Relaxed structures: Fm-3m YSb(100) on I-42d AgGaSe2(101)

4 cells of YSb(100) on 2 of AgGaSe2(101), with [001] along [010]; the film is strained by +0.8% and −3.4% in the plane and +0.5% along its normal. The learned potential PET-MAD placed the film on the substrate, for up to three pairs of terminations. DFT then relaxed up to 6 Å on each side of the interface, with the rest of the substrate held and the rest of the film rigid, and the same atoms of each slab alone.

The interface (20 Ag, 20 Ga, 16 Sb, 40 Se and 16 Y atoms), relaxed in r2SCAN+rVV10:
112
Lattice="5.9815 0 0 0 12.4817 0 0 0 50.4" pbc="T T F"
Se 4.583 3.966 6.902
Se 1.592 10.207 6.902
Se 1.618 1.597 7.722
Se 4.609 7.838 7.722
Ga 5.629 5.726 7.991
Ga 2.638 11.967 7.991
Ga 2.992 3.384 8.577
Ga 0.001 9.625 8.577
Se 1.634 5.357 9.206
Se 4.625 11.598 9.206
Ag 0.161 1.218 9.878
Ag 3.152 7.459 9.878
Se 4.273 2.935 10.596
Se 1.282 9.176 10.596
Ag 0 4.845 11.217
Ag 2.991 11.086 11.217
Se 1.495 0.619 12.072
Se 4.486 6.859 12.072
Ga 2.991 2.449 12.567
Ga 0 8.69 12.567
Se 1.679 4.367 13.223
Se 4.67 10.608 13.223
Ga 0 0.045 13.879
Ga 2.991 6.286 13.879
Se 4.486 1.875 14.374
Se 1.495 8.116 14.374
Ag 0 3.882 15.192
Ag 2.991 10.123 15.192
Se 4.302 5.801 15.848
Se 1.311 12.041 15.848
Ag 2.991 1.478 16.504
Ag 0 7.719 16.504
Se 1.495 3.485 17.322
Se 4.486 9.726 17.322
Ga 2.991 5.315 17.817
Ga 0 11.556 17.817
Se 4.67 0.993 18.473
Se 1.679 7.234 18.473
Ga 0 2.912 19.129
Ga 2.991 9.152 19.129
Se 4.486 4.742 19.624
Se 1.495 10.983 19.624
Ag 2.991 0.508 20.441
Ag 0 6.749 20.441
Se 1.311 2.426 21.098
Se 4.302 8.667 21.098
Ag 2.991 4.345 21.754
Ag 0 10.586 21.754
Se 4.486 0.111 22.572
Se 1.495 6.352 22.572
Ga 0 1.941 23.067
Ga 2.991 8.182 23.067
Se 4.67 3.86 23.723
Se 1.679 10.1 23.723
Ga 0 5.778 24.379
Ga 2.991 12.019 24.379
Se 1.495 1.368 24.874
Se 4.486 7.609 24.874
Ag 2.991 3.374 25.691
Ag 0 9.615 25.691
Se 1.311 5.293 26.348
Se 4.302 11.534 26.348
Ag 0.042 0.902 26.981
Ag 3.223 7.02 27.14
Se 4.55 2.934 27.746
Se 1.62 9.075 27.687
Ga 0.035 4.771 28.335
Ga 3.021 10.941 28.312
Se 1.599 0.318 28.975
Se 4.737 6.62 29.257
Ga 3.02 2.212 29.452
Ga 0.174 8.62 29.568
Se 4.843 10.638 29.928
Se 1.659 4.164 30.037
Se 1.679 8.178 31.338
Ag 0.652 0.062 31.488
Se 4.008 1.561 31.495
Ag 3.301 6.011 31.46
Ag 0.136 3.107 31.756
Ag 3.5 10.006 32.001
Sb 2.051 11.673 33.806
Y 2.476 2.315 33.98
Sb 2.292 5.385 33.984
Y 1.974 8.486 34.116
Sb 4.982 8.596 34.066
Y 5.256 5.475 34.216
Y 5.064 11.717 34.151
Sb 5.484 2.388 34.312
Y 2.148 11.721 37.144
Sb 2.266 2.342 37.196
Y 2.241 5.471 37.171
Sb 5.229 5.503 37.238
Sb 2.123 8.601 37.241
Y 5.117 8.619 37.16
Sb 5.141 11.733 37.2
Y 5.239 2.371 37.264
Y 2.197 2.364 40.349
Sb 5.188 2.367 40.261
Sb 2.198 5.488 40.261
Y 5.188 5.485 40.349
Y 2.197 8.605 40.349
Sb 5.188 8.608 40.261
Sb 2.198 11.729 40.261
Y 5.188 11.726 40.349
Y 5.186 2.365 43.256
Y 2.196 5.485 43.256
Y 5.186 8.605 43.256
Y 2.196 11.726 43.256
Sb 2.197 2.367 43.531
Sb 5.188 5.487 43.531
Sb 2.197 8.608 43.531
Sb 5.188 11.728 43.531

The strained slab of Fm-3m YSb(100) alone (16 Sb and 16 Y atoms), relaxed in r2SCAN+rVV10:
32
Lattice="5.9815 0 0 0 12.4817 0 0 0 23.04" pbc="T T F"
Sb 5.195 2.371 6.749
Sb 2.205 5.492 6.749
Sb 5.195 8.612 6.749
Sb 2.205 11.732 6.749
Y 2.205 2.371 6.998
Y 5.196 5.492 6.998
Y 2.205 8.612 6.998
Y 5.196 11.732 6.998
Y 5.196 2.37 9.921
Y 2.205 5.491 9.921
Y 5.196 8.611 9.921
Y 2.205 11.732 9.921
Sb 2.205 2.37 10.013
Sb 5.196 5.491 10.013
Sb 2.205 8.611 10.013
Sb 5.196 11.732 10.013
Sb 5.196 2.371 13.023
Sb 2.205 5.491 13.023
Sb 5.196 8.611 13.023
Sb 2.205 11.732 13.023
Y 2.205 2.368 13.112
Y 5.196 5.488 13.112
Y 2.205 8.609 13.112
Y 5.196 11.729 13.112
Y 5.194 2.368 16.019
Y 2.203 5.488 16.019
Y 5.194 8.609 16.019
Y 2.203 11.729 16.019
Sb 2.204 2.37 16.294
Sb 5.195 5.491 16.294
Sb 2.204 8.611 16.294
Sb 5.195 11.732 16.294

The interface (20 Ag, 20 Ga, 16 Sb, 40 Se and 16 Y atoms), relaxed in r2SCAN+rVV10:
112
Lattice="5.9815 0 0 0 12.4817 0 0 0 50.4" pbc="T T F"
Se 3.884 0.16 6.762
Se 0.893 6.401 6.762
Ag 2.8 4.954 7.309
Ag 5.791 11.195 7.309
Ag 5.674 1.465 8.096
Ag 2.684 7.706 8.096
Se 4.622 3.883 8.589
Se 1.631 10.124 8.589
Ga 0.081 5.856 8.924
Ga 3.072 12.097 8.924
Se 1.711 1.488 9.698
Se 4.702 7.729 9.698
Ga 2.996 3.444 10.339
Ga 0.005 9.684 10.339
Se 1.492 5.259 10.823
Se 4.483 11.5 10.823
Ag 0 1.016 11.644
Ag 2.991 7.256 11.644
Se 4.302 2.934 12.3
Se 1.311 9.175 12.3
Ag 0 4.853 12.956
Ag 2.991 11.094 12.956
Se 1.495 0.619 13.774
Se 4.486 6.859 13.774
Ga 2.991 2.449 14.269
Ga 0 8.69 14.269
Se 1.679 4.367 14.925
Se 4.67 10.608 14.925
Ga 0 0.045 15.581
Ga 2.991 6.286 15.581
Se 4.486 1.875 16.076
Se 1.495 8.116 16.076
Ag 0 3.882 16.894
Ag 2.991 10.123 16.894
Se 4.302 5.801 17.55
Se 1.311 12.041 17.55
Ag 2.991 1.478 18.206
Ag 0 7.719 18.206
Se 1.495 3.485 19.024
Se 4.486 9.726 19.024
Ga 2.991 5.315 19.519
Ga 0 11.556 19.519
Se 4.67 0.993 20.175
Se 1.679 7.234 20.175
Ga 0 2.912 20.831
Ga 2.991 9.152 20.831
Se 4.486 4.742 21.326
Se 1.495 10.983 21.326
Ag 2.991 0.508 22.144
Ag 0 6.749 22.144
Se 1.311 2.426 22.8
Se 4.302 8.667 22.8
Ag 2.991 4.345 23.456
Ag 0 10.586 23.456
Se 4.486 0.111 24.274
Se 1.495 6.352 24.274
Ga 0 1.941 24.769
Ga 2.991 8.182 24.769
Se 4.67 3.86 25.425
Se 1.679 10.1 25.425
Ga 0 5.778 26.081
Ga 2.991 12.019 26.081
Se 1.495 1.368 26.576
Se 4.486 7.609 26.576
Ag 2.955 3.413 27.419
Ag 0.01 9.641 27.443
Se 4.225 11.519 28.035
Se 1.314 5.369 28.08
Ag 0.108 0.76 28.701
Ag 3.165 7.199 28.833
Se 4.635 2.88 29.412
Se 1.478 9.102 29.552
Ga 5.958 4.815 30.004
Ga 2.857 11.016 29.989
Se 1.621 0.462 30.802
Se 4.616 6.58 30.938
Ga 3.191 2.227 31.188
Se 4.704 10.839 31.455
Ga 0.061 8.673 31.588
Se 1.678 4.101 31.679
Y 3.639 5.558 33.602
Sb 3.992 2.328 33.832
Y 0.979 2.427 34.044
Y 3.956 11.617 34.09
Sb 3.919 8.53 34.247
Sb 0.973 11.729 34.23
Sb 0.634 5.631 34.307
Y 0.95 8.664 34.43
Sb 0.933 2.369 37.214
Y 3.921 2.377 37.208
Sb 3.946 5.462 37.203
Y 0.967 5.461 37.303
Y 3.931 8.591 37.308
Y 0.944 11.748 37.281
Sb 3.939 11.742 37.297
Sb 0.941 8.605 37.414
Sb 3.945 2.363 40.347
Sb 0.954 5.483 40.347
Sb 3.945 8.604 40.347
Sb 0.954 11.724 40.347
Y 0.954 2.36 40.436
Y 3.945 5.48 40.436
Y 0.954 8.601 40.436
Y 3.945 11.721 40.436
Y 3.943 2.36 43.343
Y 0.952 5.48 43.343
Y 3.943 8.601 43.343
Y 0.952 11.721 43.343
Sb 0.953 2.362 43.618
Sb 3.944 5.483 43.618
Sb 0.953 8.603 43.618
Sb 3.944 11.724 43.618
